Relaxed point defects in NbSbF10 (P-1)

Each is one defect in a periodic cell, named by the atoms that it adds and removes. Nearby atoms may have rearranged, and its site needn't be the most stable one. Unless it was free, the lattice is the bulk crystal's, which may come from another functional.

W in place of one Nb atom (F60Nb5Sb6W, charge -3), loosely relaxed in HSE06:
72
Lattice="-6.7832 -6.9808 0.1067 1.2867 -6.9783 8.8359 -1.723 6.9487 8.8531" pbc="T T T"
F -6.225 -5.821 1.356
W -4.922 -4.548 1.492
F -1.476 -3.132 1.923
F -3.954 -2.882 2.635
Sb -2.368 -1.681 2.683
F -0.796 -0.679 2.673
F -5.098 -4.936 3.289
F -3.443 -0.326 3.403
F -4.352 -7.348 3.665
F -2.715 -4.775 4.437
F -2.005 -2.245 4.423
F -1.168 2.486 4.443
F -5.997 -9.191 5.214
F -6.455 -6.61 5.323
F -4.551 -2.213 5.297
Sb -2.201 -5.289 6.139
F -5.952 -4.093 6.125
F -0.675 -4.073 6.097
F -2.237 0.674 6.089
Sb -0.671 1.683 6.059
F -3.725 -6.326 6.375
F -4.44 -10.563 6.595
F -3.178 -3.758 6.806
F -5.076 -0.212 6.897
Nb -6.068 -9.539 7.04
F -2.021 -8.603 7.009
F -1.629 3.106 6.964
Nb -4.891 -2.177 7.123
F -0.897 -1.664 7.176
F -6.72 -1.876 7.313
F -5.058 -8.219 7.816
F -1.57 -5.726 7.836
F -6.92 -5.872 7.854
F -3.486 -1.503 8.129
F -2.42 5.416 8.194
F 0.567 -3.84 8.297
F -3.843 3.125 8.311
F -5.126 -3.498 8.432
F -6.293 1.555 8.714
F -3.412 -10.087 9.197
F -2.182 -3.48 9.31
F -0.949 3.251 9.604
F -3.422 -5.756 9.738
F -1.595 -8.086 9.812
F -0.256 -1.646 9.951
F -5.655 -1.135 9.979
F -2.011 1.077 10.083
F -5.85 -5.391 10.486
F -4.947 1.797 10.642
F -5.134 -10.441 10.788
F -0.812 -5.408 10.798
Nb -2.451 -4.574 10.793
F -4.221 -3.201 10.8
F -4.786 -7.788 11.044
Nb -0.748 2.06 11.016
F -3.526 -0.74 11.557
F -6.643 -2.879 11.671
Sb -5.099 -1.72 11.672
Sb -6.303 -8.606 11.82
F -0.615 0.106 11.826
F -1.807 -3.102 11.851
F -3.457 -5.089 12.316
F -1.834 2.481 12.462
F -6.229 -4.945 12.956
F -4.604 -2.485 13.298
F -5.261 -7.318 13.554
F -2.861 0.326 14.235
F -1.194 -1.833 14.375
Sb -5.141 -5.63 14.535
F -2.686 -3.932 14.61
F -6.734 -6.206 15.385
Nb -2.146 -2.575 15.83

One Sb vacancy (F80Nb8Sb7, net moment 1 μB), relaxed in r2SCAN+rVV10:
95
Lattice="1.723 -6.9487 -8.8531 -8.07 -0.0024 -8.7292 -3.8313 6.9874 -17.6419" pbc="T T T"
F -9.611 2.916 -28.948
F -6.13 1.217 -28.001
F -8.427 -1.253 -27.67
F -4.929 1.022 -27.319
F -8.276 2.964 -26.794
F -8.863 5.18 -25.769
F -4.515 -1.334 -25.507
F -6.745 1.168 -25.154
F -9.704 1.633 -24.809
F -3.994 1.648 -24.822
Nb -5.605 2.415 -24.497
F -7.498 3.574 -24.175
Sb -8.495 5.213 -23.858
F -5.768 -2.792 -23.744
Sb -4.211 -1.615 -23.678
F -2.595 -0.694 -23.712
F -10.045 4.063 -23.736
F -9.611 6.689 -23.697
F -8.166 -0.65 -23.633
F -5.281 -0.132 -23.263
F -7.226 -4.589 -22.742
F -5.892 2.357 -22.689
F -3.118 2.125 -22.203
F -8.763 2.175 -22.11
F -8.24 5.037 -22.028
F -3.998 -2.106 -21.902
F -6.788 -2.225 -21.292
F -5.562 4.836 -21.248
F -7.382 0.288 -20.803
F -1.759 0.282 -20.793
F -4.542 0.6 -20.509
Sb -3.002 1.624 -20.411
Sb -8.539 1.655 -20.331
F -7.005 2.923 -20.306
F -4.13 3.19 -19.958
F -5.322 -3.83 -19.893
F -9.546 3.271 -19.831
Nb -1.546 -2.483 -19.554
Nb -7.231 -2.623 -19.528
Nb -5.794 4.467 -19.456
F -3.109 -1.615 -19.254
F -7.355 5.36 -19.2
F -5.921 -1.454 -18.906
F -4.612 5.677 -18.799
F -2.808 1.344 -18.569
F -8.211 1.439 -18.502
F -1.526 -3.688 -18.151
F -5.838 3.235 -18.072
F -7.054 -3.627 -17.937
F -4.362 -3.151 -17.162
F -3.195 3.626 -17.156
F -8.708 3.784 -17.054
F -1.993 -1.323 -16.717
F -7.513 -1.253 -16.586
F -5.622 -5.627 -16.436
F -4.435 1.181 -16.388
F -2.824 -5.172 -16.086
F -7.134 1.694 -15.97
Nb -4.449 -4.398 -15.812
Nb -3.256 2.398 -15.765
Nb -8.724 2.531 -15.692
F -0.721 -3.222 -15.397
F -4.949 3.701 -15.363
F -6.132 -3.161 -15.301
F -3.272 -2.763 -14.92
Sb -1.698 -1.588 -14.888
Sb -7.212 -1.579 -14.782
F -5.638 -0.595 -14.716
F -2.811 -0.139 -14.47
F -8.402 -0.219 -14.308
F -4.565 -4.68 -13.989
F -3.427 2.315 -13.948
F -6.174 2.046 -13.332
F -2.081 -5.731 -13.162
F -1.52 -2.096 -13.11
F -7.011 -2.139 -13.018
F -3.017 4.649 -12.512
F -4.26 -2.204 -12.196
F -4.804 0.205 -11.934
F -7.529 0.511 -11.555
F -2.059 0.699 -11.57
F -0.042 -4.143 -11.455
Sb -6.006 1.581 -11.531
F -4.468 2.842 -11.461
F -3.195 -3.606 -11.342
F -6.157 -1.721 -10.371
F -0.649 -1.608 -10.438
Nb -4.546 -2.56 -10.252
F -3.272 -1.343 -9.852
F -5.682 1.308 -9.698
F -1.868 -3.433 -8.312
F -1.81 1.294 -7.601
F -3.098 -0.841 -6.546
F -0.65 -2.864 -6.167
F -2.66 0.474 -4.004

Zr in place of one Nb atom (F60Nb5Sb6Zr, charge +3, atomic moments summing to 3.7 μB), loosely relaxed in r2SCAN+rVV10:
72
Lattice="-6.7832 -6.9808 0.1067 1.2867 -6.9783 8.8359 -1.723 6.9487 8.8531" pbc="T T T"
F -6.311 -5.844 1.129
Zr -5.133 -4.315 1.103
F -3.775 -3.033 2.507
Sb -2.277 -1.806 2.667
F -0.719 -0.864 3.046
F -4.411 -5.408 3.069
F -4.874 -7.257 3.359
F -3.397 -0.503 3.38
F -0.931 2.218 4.335
F -2.213 -4.476 4.436
F -2.083 -2.535 4.552
F -6.155 -9.227 5.297
F -4.666 -2.352 5.358
F -6.465 -6.728 5.788
F -3.683 -6.162 5.822
F -2.388 0.634 5.88
F -5.192 0.237 6.058
Sb -0.832 1.644 6.157
Sb -2.105 -5.296 6.275
F -6.103 -4.145 6.416
F -0.552 -4.146 6.52
F -1.919 3.19 6.606
F -3.111 -3.74 6.805
Nb -6.069 -9.399 7.132
F -2.19 -8.417 7.09
Nb -4.902 -2.389 7.204
F -6.548 -1.611 7.445
F -0.907 -1.67 7.452
F -4.906 -8.061 7.562
F -3.663 -1.185 7.82
F -1.964 -5.848 8.045
F -0.706 1.25 7.983
F -3.757 3.309 8.387
F -5.709 -10.663 8.613
F -4.924 -3.632 8.604
F -3.385 -9.753 8.892
F -2.174 -3.409 9.329
F -1.054 3.639 9.319
F -1.17 -8.261 9.728
F -6.368 -8.372 9.874
F -5.444 -1.204 9.927
F -2.317 1.122 10.104
F -3.638 -5.772 10.231
F -5.061 1.541 10.305
F -6.257 -5.476 10.513
F -0.8 -5.58 10.558
Nb -1.081 2.351 10.672
Nb -2.34 -4.599 10.77
F -2.936 3.611 11.036
F -5.126 -10.24 11.248
F -3.888 -3.029 11.2
F -0.941 -2.976 11.477
F -6.571 -2.9 11.58
Sb -6.297 -8.678 11.72
Sb -5.126 -1.629 11.715
F -3.819 -0.33 11.92
F -4.747 -7.666 11.971
F -0.722 -0.337 12.019
F -1.287 2.318 12.519
F -2.487 -4.68 12.621
F -5.214 -5.022 13.101
F -6.102 -9.26 13.518
F -5.028 -2.103 13.509
F -2.088 -2.289 13.979
F -2.672 0.389 14.407
Sb -5.111 -5.32 14.932
F -6.644 -6.356 15.022
F -3.647 -4.07 15.032
F -6.218 -3.737 15.261
Nb -2.344 -2.418 15.819
F -1.143 -1.206 16.477
F -5.017 -5.312 16.899

Zr in place of one Nb atom (F60Nb5Sb6Zr, charge +2, atomic moments summing to 1 μB), loosely relaxed in r2SCAN+rVV10:
72
Lattice="-6.7832 -6.9808 0.1067 1.2867 -6.9783 8.8359 -1.723 6.9487 8.8531" pbc="T T T"
F -6.155 -5.951 1.392
Zr -4.796 -4.908 2.232
F -1.155 -3.306 2.347
F -3.749 -2.946 2.56
Sb -2.226 -1.721 2.724
F -0.623 -0.738 2.924
F -4.506 -6.977 3.154
F -5.126 -4.751 4.317
F -7.229 -4.924 4.368
F -2.848 -4.849 4.402
F -2.144 -2.162 4.552
F -6.116 -9.22 5.176
F -4.742 -2.271 5.377
F -2.282 0.692 5.608
F -5.237 0.279 5.914
F -6.386 -6.789 6.045
F -0.813 -4.039 5.992
Sb -0.775 1.638 6.14
Sb -2.273 -5.286 6.197
F -1.872 3.229 6.297
F -3.824 -6.291 6.391
F -6.106 -4.113 6.595
F -3.235 -3.684 6.775
Nb -6.257 -9.409 7.02
F -2.215 -8.578 7.307
Nb -4.893 -2.329 7.25
F -1.069 -1.602 7.318
F -6.538 -1.54 7.478
F -4.943 -8.34 7.723
F -3.659 -1.069 7.74
F -1.78 -5.543 7.987
F -0.92 1.347 7.976
F 0.499 -3.814 8.164
F -3.541 3.177 8.246
F -4.882 -3.537 8.682
F -3.552 -10.856 9.132
F -1.101 3.754 9.332
F -2.226 -3.167 9.448
F -1.023 -8.412 9.714
F -6.486 -8.472 9.848
F -5.288 -1.222 9.857
F -3.568 -5.659 10.087
F -2.225 1.141 10.172
F -0.721 -5.433 10.426
F -6.224 -5.316 10.466
F -4.812 1.532 10.455
Nb -2.288 -4.522 10.737
Nb -1.067 2.457 10.686
F -5.059 -10.271 11.202
F -3.988 -3.123 11.307
F -0.855 -3.018 11.591
F -6.608 -2.74 11.564
Sb -6.188 -8.718 11.682
F -4.656 -7.653 11.699
Sb -5.082 -1.568 11.687
F -3.536 -0.519 11.807
F -2.078 -7.265 11.906
F -0.595 -0.358 12.011
F -1.174 2.327 12.537
F -2.45 -4.695 12.581
F -5.245 -4.924 13.053
F -5.942 -9.145 13.502
F -5.054 -1.911 13.518
F -2.196 -2.247 13.935
F -2.893 0.304 14.408
F -6.692 -6.335 14.917
Sb -5.164 -5.283 14.877
F -3.666 -4.063 14.995
F -6.219 -3.724 15.302
Nb -2.341 -2.461 15.779
F -1.136 -1.221 16.382
F -4.943 -5.495 16.827

Zr in place of one Nb atom (F120Nb11Sb12Zr, charge -1), relaxed in r2SCAN+rVV10:
144
Lattice="6.8121 -6.9668 8.759 -7.2484 6.9372 8.93 -2.5157 -13.9386 0.0596" pbc="T T T"
F -1.848 -12.881 1.169
F -0.517 -5.708 1.225
Zr -0.59 -11.613 1.839
Nb 0.688 -4.488 1.883
F -2.471 -10.231 2.331
F -1.095 -3.244 2.33
F 1.908 -2.839 2.675
Sb -3.377 -8.615 2.782
F -1.799 -7.624 2.75
Sb -2.101 -1.625 2.806
F -0.494 -0.696 2.843
F 1.058 -7.09 3.083
F -0.227 -14.144 3.211
F 0.462 -4.641 3.723
F -0.828 -11.637 3.763
F -3.66 -11.827 4.343
F -2.339 -4.89 4.317
F 2.359 -8.985 4.543
F 1.11 -16.032 4.577
F -3.221 -8.988 4.611
F -1.963 -2.08 4.613
F -0.427 -9.253 5.132
F 0.813 -2.318 5.115
F -5.975 -9.311 5.265
F -4.726 -2.344 5.264
F -2.279 -13.752 5.707
F -1.02 -6.787 5.7
F -6.54 -6.83 5.778
F -5.289 0.169 5.776
Sb 3.395 -5.347 6.047
F 0.529 -13.251 6.085
Sb -3.398 -12.314 6.121
Sb 2.129 -12.301 6.056
F -3.749 -6.307 6.131
F 1.785 -6.285 6.052
Sb -2.15 -5.353 6.117
F -2.478 0.662 6.106
F -1.89 -11.074 6.18
F -0.612 -4.139 6.159
F -4.872 2.813 6.245
F -6.136 -4.168 6.292
F 1.132 -10.672 6.534
F 2.373 -3.726 6.514
F -3.15 -3.748 6.619
F -4.415 -10.708 6.661
Nb -0.645 -9.445 6.963
Nb 0.618 -2.485 6.957
Nb -6.163 -9.455 7.108
Nb -4.932 -2.5 7.108
F 2.011 -15.617 7.268
F -2.262 -8.625 7.309
F 3.244 -8.622 7.252
F -1.003 -1.667 7.274
F -7.802 -8.668 7.411
F -6.547 -1.661 7.379
F 0.533 -8.203 7.636
F -0.716 -15.171 7.657
F -4.969 -8.208 7.733
F -3.703 -1.257 7.678
F 2.403 -12.531 7.902
F -1.836 -5.618 7.947
F 3.651 -5.606 7.888
F -3.089 -12.578 7.956
F -7.332 -5.715 8.048
F -6.126 1.361 8.021
F -0.643 -10.718 8.349
F 4.878 -10.68 8.328
F 0.599 -3.751 8.344
F 3.553 -17.726 8.378
F -3.656 3.207 8.426
F -4.887 -3.782 8.47
F 0.655 -17.194 9.341
F 1.936 -10.206 9.337
F -3.552 -10.223 9.409
F -7.87 -3.303 9.366
F -2.291 -3.251 9.354
F -6.574 3.717 9.428
F 3.099 -15.332 9.7
F 4.442 -8.346 9.722
F -1.106 -8.386 9.809
F -5.28 -1.374 9.799
F 0.158 -1.379 9.762
F -6.602 -8.412 9.867
F 0.757 -12.709 10.062
F -3.451 -5.798 10.101
F 2.035 -5.747 10.053
F -2.231 1.208 10.077
F 3.598 -12.25 10.375
F 4.849 -5.277 10.381
F -1.94 -12.275 10.48
F -6.103 -5.459 10.509
F -0.682 -5.275 10.453
F -4.927 1.665 10.47
Nb 1.958 -11.482 10.714
Nb 3.218 -4.493 10.697
Nb -3.575 -11.483 10.803
Nb -2.334 -4.505 10.759
F 1.424 -3.254 11.127
F -5.32 -10.247 11.236
F 0.185 -10.238 11.174
F -4.024 -3.25 11.209
F 1.822 -16.73 11.54
F 3.165 -9.792 11.503
F -0.477 -14.622 11.645
F -2.36 -9.818 11.614
Sb -0.815 -8.615 11.649
F 0.789 -7.669 11.623
F -6.582 -2.822 11.595
F -1.111 -2.821 11.561
Sb 0.436 -1.632 11.603
Sb -6.324 -8.608 11.712
F -4.694 -7.71 11.712
Sb -5.095 -1.638 11.657
F -3.489 -0.686 11.668
F 2.322 -14.105 11.902
F 3.59 -7.136 11.937
F -1.926 -7.162 12.039
F -0.678 -0.177 11.995
F 2.961 -4.672 12.533
F -3.775 -11.653 12.644
F 1.751 -11.628 12.555
F -2.497 -4.683 12.605
F 0.216 -4.889 13.144
F -1.038 -11.876 13.202
F -5.257 -4.902 13.19
F -4.036 2.04 13.173
F 0.624 -2.078 13.408
F -0.63 -9.059 13.452
F -2.145 -2.33 14.02
F -3.394 -9.323 14.132
F -3.99 -6.807 14.612
F -2.736 0.138 14.585
Sb 0.402 -5.356 14.941
F -2.451 -13.317 14.975
Sb -0.85 -12.365 14.996
F -1.199 -6.307 14.953
F -4.843 -11.147 15.095
F -3.57 -4.154 15.066
F -0.605 -3.74 15.43
F -1.871 -10.763 15.495
Nb -2.375 -2.488 15.86
Nb -3.589 -9.483 15.977
F -1.177 -1.255 16.5
F -2.423 -8.197 16.569

Zr in place of one Nb atom (F120Nb11Sb12Zr, charge +1, atomic moments summing to 1.9 μB), relaxed in r2SCAN+rVV10:
144
Lattice="6.8121 -6.9668 8.759 -7.2484 6.9372 8.93 -2.5157 -13.9386 0.0596" pbc="T T T"
F -1.594 -12.507 1.341
F -0.515 -5.749 1.293
Nb 0.675 -4.458 1.819
F -1.109 -3.277 2.285
Zr -0.18 -11.682 2.545
F 1.893 -2.634 2.599
F 0.606 -9.719 2.692
F -0.485 -0.697 2.709
Sb -2.095 -1.648 2.761
F -1.943 -10.361 3.025
F -0.059 -13.846 3.068
Sb -3.14 -8.769 3.066
F 1.127 -7.064 3.091
F -1.617 -7.705 3.188
F 0.582 -4.534 3.669
F 1.467 -11.673 4.2
F -2.201 -4.991 4.305
F 1.022 -15.794 4.534
F -1.083 -12.083 4.508
F -3.441 -11.959 4.51
F 2.272 -9.003 4.553
F -1.882 -2.082 4.561
F -3.265 -9.038 4.912
F -6.033 -9.389 5.154
F -4.728 -2.323 5.171
F 0.807 -2.244 5.156
F -0.618 -9.41 5.331
F -6.525 -6.926 5.692
F 0.288 -13.143 5.928
F -1.014 -6.87 5.868
F -5.42 0.12 5.912
Sb 1.962 -12.231 6.001
F 3.475 -11.066 5.967
F 1.763 -6.278 6.005
Sb 3.378 -5.353 6.001
F -2.314 -13.795 6.082
Sb -2.094 -5.351 6.132
F -0.527 -4.18 6.142
F -2.545 0.558 6.057
F -3.711 -6.271 6.156
F -6.083 -4.239 6.206
F -4.945 2.79 6.239
Sb -3.514 -12.381 6.355
F 2.406 -3.699 6.418
F -3.088 -3.701 6.507
F -2.077 -11.09 6.611
F -4.607 -10.806 6.655
F 1.009 -10.691 6.653
Nb -6.293 -9.403 6.996
Nb -4.906 -2.548 7.011
Nb 0.642 -2.499 6.994
Nb -0.762 -9.343 7.19
F 3.179 -8.631 7.211
F 2.119 -15.634 7.331
F -7.912 -8.592 7.327
F -6.56 -1.841 7.422
F -1.02 -1.79 7.364
F -2.361 -8.514 7.536
F -5.032 -8.219 7.606
F -0.647 -15.222 7.689
F 0.56 -8.164 7.654
F -3.752 -1.28 7.67
F 2.288 -12.728 7.767
F 3.637 -5.55 7.849
F -7.315 -5.775 7.941
F -1.826 -5.498 7.986
F -6.247 1.442 8.073
F -3.428 -12.667 8.205
F 4.773 -10.708 8.159
F 3.59 -17.885 8.274
F 0.728 -3.82 8.323
F -4.816 -3.831 8.372
F -3.793 3.375 8.417
F -0.637 -10.606 8.561
F 2.007 -10.299 9.3
F -3.575 -10.255 9.398
F -2.33 -3.202 9.414
F -6.62 3.772 9.393
F 0.811 -17.133 9.49
F 4.408 -8.401 9.68
F -8.048 -3.859 9.689
F -0.958 -8.325 9.821
F -6.597 -8.207 9.824
F 0.218 -1.515 9.751
F -5.323 -1.422 9.833
F 3.739 -15.762 9.952
F 2.069 -5.735 10.046
F 0.802 -12.754 10.083
F -3.39 -5.801 10.074
F 3.617 -12.338 10.343
F 4.878 -5.41 10.331
F -2.326 1.249 10.257
F -1.918 -12.344 10.428
F -0.618 -5.288 10.444
F -4.916 1.744 10.437
F -5.903 -5.241 10.512
Nb 2.007 -11.528 10.727
Nb -2.264 -4.52 10.741
Nb 3.294 -4.549 10.724
Nb -3.521 -11.513 10.791
F -5.303 -10.171 11.245
F 0.302 -10.23 11.214
F 1.515 -3.301 11.218
F -4.08 -3.262 11.258
F -2.264 -9.831 11.521
F 3.189 -9.844 11.511
F 2.196 -16.998 11.644
F -0.436 -14.649 11.637
Sb -6.276 -8.546 11.63
F -4.682 -7.596 11.639
F -1.055 -2.879 11.588
Sb 0.489 -1.673 11.604
Sb -0.735 -8.619 11.671
F 0.858 -7.66 11.708
Sb -5.028 -1.605 11.672
F -3.404 -0.709 11.7
F 2.447 -14.321 11.854
F 3.599 -7.169 11.918
F -0.641 -0.208 11.924
F -1.878 -7.185 12.037
F 1.852 -11.763 12.567
F -3.696 -11.588 12.635
F -2.562 -4.726 12.568
F 3.096 -4.732 12.564
F -0.964 -11.911 13.101
F -3.991 2.001 13.115
F 0.169 -4.978 13.155
F 0.614 -2.063 13.426
F -0.629 -9.095 13.472
F -2.252 -2.358 13.949
F -3.412 -9.264 14.078
F -4.3 -6.695 14.229
F -2.773 0.091 14.604
F -2.431 -13.337 14.852
Sb -0.805 -12.426 14.89
F -4.836 -11.163 15
F -1.331 -6.246 15.023
Sb 0.305 -5.353 14.977
F -1.82 -10.805 15.406
F -0.649 -3.677 15.367
Nb -2.413 -2.42 15.795
Nb -3.559 -9.606 15.906
F -1.227 -1.201 16.467
F -2.373 -8.363 16.558

Zr in place of one Nb atom (F120Nb11Sb12Zr, atomic moments summing to 0.9 μB), relaxed in r2SCAN+rVV10:
144
Lattice="6.8121 -6.9668 8.759 -7.2484 6.9372 8.93 -2.5157 -13.9386 0.0596" pbc="T T T"
F -1.664 -12.474 1.248
F -0.52 -5.733 1.233
Nb 0.66 -4.458 1.818
F -1.111 -3.241 2.268
Zr -0.305 -11.704 2.546
F 1.869 -2.701 2.586
F 0.603 -9.771 2.735
F -0.504 -0.677 2.706
F -2.091 -10.223 2.797
Sb -2.115 -1.622 2.756
Sb -3.233 -8.666 2.924
F -0.175 -13.971 3.016
F -1.728 -7.568 2.966
F 1.067 -7.107 3.096
F 0.51 -4.571 3.665
F -0.902 -11.948 4.342
F 1.706 -11.789 4.299
F -2.264 -4.876 4.286
F 1.019 -15.855 4.514
F -3.634 -11.914 4.454
F 2.316 -8.997 4.549
F -1.895 -2.068 4.554
F -3.274 -8.904 4.78
F 0.818 -2.242 5.138
F -6.026 -9.375 5.172
F -0.514 -9.361 5.23
F -4.703 -2.347 5.184
F -6.539 -6.898 5.64
F -0.996 -6.807 5.704
F -5.354 0.138 5.815
F -2.302 -13.768 5.938
F 1.758 -6.243 6.039
Sb 3.368 -5.308 6.003
Sb 2.086 -12.3 6.088
F -3.716 -6.26 6.098
Sb -2.097 -5.342 6.087
F -0.549 -4.142 6.131
F 0.554 -13.346 6.201
F -6.095 -4.233 6.197
F -2.531 0.598 6.18
F -4.922 2.798 6.225
Sb -3.476 -12.344 6.261
F -2.027 -11.046 6.422
F 2.385 -3.674 6.478
F -3.092 -3.714 6.564
F -4.538 -10.749 6.682
F 1.052 -10.738 6.651
Nb -6.239 -9.419 7.018
Nb -4.912 -2.56 7.022
Nb 0.613 -2.459 6.977
Nb -0.7 -9.421 7.083
F 3.216 -8.587 7.197
F 2.114 -15.586 7.306
F -7.873 -8.616 7.312
F -1.046 -1.728 7.311
F -2.278 -8.531 7.409
F -6.556 -1.798 7.367
F -5.019 -8.178 7.602
F 0.556 -8.196 7.621
F -0.698 -15.187 7.711
F -3.766 -1.293 7.694
F 3.672 -5.537 7.84
F 2.53 -12.582 7.889
F -7.312 -5.809 7.919
F -1.802 -5.578 7.925
F -6.196 1.385 8.022
F -3.247 -12.583 8.113
F 4.821 -10.676 8.235
F 3.565 -17.837 8.268
F 0.65 -3.759 8.332
F -4.882 -3.842 8.388
F -3.762 3.328 8.412
F -0.674 -10.656 8.493
F 1.978 -10.235 9.302
F 0.761 -17.127 9.41
F -3.58 -10.178 9.398
F -2.347 -3.277 9.364
F -6.61 3.744 9.364
F -8.037 -3.844 9.599
F 4.389 -8.348 9.68
F 0.136 -1.435 9.727
F 3.482 -15.606 9.806
F -6.587 -8.285 9.791
F -1.015 -8.318 9.805
F -5.407 -1.466 9.829
F 0.785 -12.721 10.015
F 2.065 -5.708 10.012
F -3.406 -5.84 10.07
F -2.286 1.256 10.135
F -1.925 -12.287 10.438
F 3.64 -12.262 10.358
F 4.862 -5.356 10.351
F -0.643 -5.289 10.444
F -4.943 1.709 10.446
Nb 1.991 -11.509 10.684
F -5.921 -5.323 10.68
Nb -2.301 -4.544 10.745
Nb 3.267 -4.497 10.694
Nb -3.545 -11.471 10.758
F 1.457 -3.259 11.127
F -5.354 -10.219 11.212
F 0.268 -10.217 11.174
F -4.067 -3.257 11.232
F -2.297 -9.807 11.548
F 3.17 -9.811 11.496
F -1.106 -2.858 11.542
F 2.071 -16.891 11.589
F -0.488 -14.624 11.606
Sb -6.313 -8.572 11.617
Sb -0.756 -8.604 11.645
F -4.691 -7.669 11.648
Sb 0.432 -1.648 11.57
F -3.476 -0.683 11.629
F 0.843 -7.651 11.659
Sb -5.073 -1.636 11.665
F 2.346 -14.217 11.78
F 3.589 -7.14 11.931
F -0.688 -0.186 11.927
F -1.882 -7.156 12.032
F 1.79 -11.726 12.521
F 2.994 -4.678 12.523
F -3.745 -11.592 12.6
F -2.564 -4.716 12.579
F -1.005 -11.875 13.1
F 0.182 -4.94 13.124
F -4.069 2.074 13.128
F -0.611 -9.074 13.446
F 0.59 -2.068 13.384
F -2.204 -2.317 13.952
F -3.382 -9.303 14.071
F -4.03 -6.724 14.44
F -2.773 0.169 14.534
F -2.451 -13.325 14.838
Sb -0.823 -12.416 14.88
Sb 0.348 -5.365 14.933
F -4.866 -11.101 14.993
F -1.263 -6.299 14.965
F -3.684 -4.095 14.963
F -1.823 -10.804 15.429
F -0.654 -3.725 15.363
Nb -2.409 -2.458 15.795
Nb -3.561 -9.559 15.907
F -1.217 -1.222 16.442
F -2.336 -8.346 16.545

One interstitial H atom (F60HNb6Sb6, charge -1), loosely relaxed in r2SCAN+rVV10:
73
Lattice="-6.7832 -6.9808 0.1067 1.2867 -6.9783 8.8359 -1.723 6.9487 8.8531" pbc="T T T"
F -5.965 -5.734 1.229
Nb -4.865 -4.407 1.868
F -3.649 -2.821 2.747
Sb -2.054 -1.672 2.866
F -0.398 -0.814 2.869
F -4.406 -7.228 3.344
F -3.097 -0.255 3.472
F -5.077 -4.704 3.706
F -2.162 -5.323 4.441
F -1.194 2.245 4.399
F -1.847 -2.346 4.596
H -4.338 -6.851 4.693
F -4.792 -2.264 5.11
F -5.963 -9.304 5.237
F -4.173 -6.643 5.638
F -6.83 -6.788 5.764
F -6.085 -4.206 6.229
Sb -0.967 1.744 6.173
Sb -2.163 -5.665 6.326
F -0.537 -4.278 6.323
F -2.622 0.902 6.315
F -3.309 -3.754 6.513
F -4.439 -10.714 6.653
F -1.797 3.41 6.727
Nb -4.845 -2.502 6.968
Nb -6.266 -9.568 7.066
F -2.366 -8.585 7.249
F -1.088 -1.729 7.248
F -6.495 -1.696 7.267
F -5.094 -8.258 7.647
F -3.721 -1.211 7.652
F -6.013 1.437 7.984
F -0.551 1.424 7.982
F -3.762 3.535 8.295
F -4.986 -3.665 8.452
F -6.121 -10.667 8.599
F -1.543 -5.612 8.759
F -2.223 -3.179 9.215
F -3.526 -10.111 9.334
F -7.801 -3.221 9.461
F -6.581 -8.224 9.828
F -5.489 -1.227 9.84
F -1.117 -8.206 9.919
F -2.255 1.231 10.03
F -3.581 -5.721 10.115
Nb -2.088 -4.639 10.408
F -6.204 -5.327 10.526
F -4.959 1.704 10.494
Nb -1.053 2.455 10.691
F -0.364 -5.257 10.818
F -4.056 -3.244 10.974
F -2.875 3.661 11.063
F -5.268 -10.137 11.201
F -1.066 -2.774 11.396
F -6.584 -2.851 11.617
Sb -5 -1.718 11.577
F -3.462 -0.671 11.564
Sb -6.362 -8.542 11.666
F -4.761 -7.592 11.703
F -0.716 -0.12 11.967
F -2.491 -4.738 12.245
F -1.291 2.37 12.53
F -5.366 -4.871 13.191
F -4.757 -2.139 13.387
F -6.193 -9.001 13.465
F -2.017 -2.521 13.875
F -3.938 -6.738 14.545
F -2.508 -0.276 14.773
Sb -5.062 -5.314 14.981
F -3.598 -4.05 14.969
F -6.632 -6.321 15.06
Nb -2.359 -2.231 15.685
F -1.089 -1.241 16.594

One interstitial H atom (F60HNb6Sb6, charge -3), loosely relaxed in r2SCAN+rVV10:
73
Lattice="-6.7832 -6.9808 0.1067 1.2867 -6.9783 8.8359 -1.723 6.9487 8.8531" pbc="T T T"
F -6.148 -5.788 1.043
Nb -4.869 -4.864 2.019
F -4.596 -6.886 2.658
F -3.777 -3.061 2.936
Sb -2.236 -1.87 2.942
F -0.647 -0.886 2.881
F -3.203 -0.531 3.785
F -5.218 -4.812 3.866
F -2.547 -5.695 4.018
F -1.101 2.218 4.345
F -1.759 -2.693 4.566
F -5.496 -8.908 5.362
F -4.662 -2.046 5.634
F -6.587 -6.625 5.791
F 0.145 -4.058 6.053
F -2.496 0.908 6.207
Sb -0.868 1.822 6.156
Sb -2.185 -5.31 6.366
F -6.109 -4.024 6.398
F -3.728 -6.401 6.478
F -1.865 3.441 6.605
Nb -6.012 -9.451 7.087
F -3.552 -3.758 7.057
F -0.881 -1.649 7.132
F -6.615 -1.545 7.204
F -2.415 -8.765 7.363
Nb -4.891 -2.241 7.51
F -5.719 1.243 7.633
F -3.355 -1.184 7.664
F -4.855 -8.282 7.977
F -0.569 1.422 7.975
F -3.736 3.469 8.235
F -1.928 -5.557 8.401
F -6.094 -10.652 8.565
F -5.207 -3.6 8.831
F -1.996 -3.169 9.167
F -5.199 -1.133 9.189
F -1.123 3.679 9.244
F -3.485 -10.543 9.482
F -2.386 1.218 9.8
F -6.678 -8.392 9.855
F -1.483 -8.252 10.077
F -3.739 -5.664 10.057
F -4.863 1.676 10.332
Nb -2.259 -4.593 10.396
F -0.601 -5.451 10.512
F -6.332 -5.388 10.63
Nb -1.212 2.404 10.645
F -3.099 3.584 10.897
F -5.29 -10.401 11.147
F -3.54 -3.127 11.069
F -3.661 -0.471 11.421
F -4.656 -7.832 11.484
F -0.987 -2.998 11.507
Sb -5.186 -1.763 11.511
Sb -6.258 -8.78 11.645
F -7.428 -3.053 11.82
F -0.58 -0.381 12.061
F -2.44 -4.964 12.236
H -3.916 0.519 12.255
F -1.795 1.823 12.346
F -5.438 -4.388 13.112
F -5.93 -9.174 13.436
F -4.72 -1.633 13.391
F -3.984 -6.502 13.932
F -1.96 -2.138 13.91
F -6.549 -6.156 14.818
Sb -4.965 -5.164 14.763
F -3.433 -3.958 14.76
F -2.716 -0.127 15.197
F -5.863 -3.686 15.646
Nb -2.381 -2.168 15.739
F -1.136 -1.242 16.759
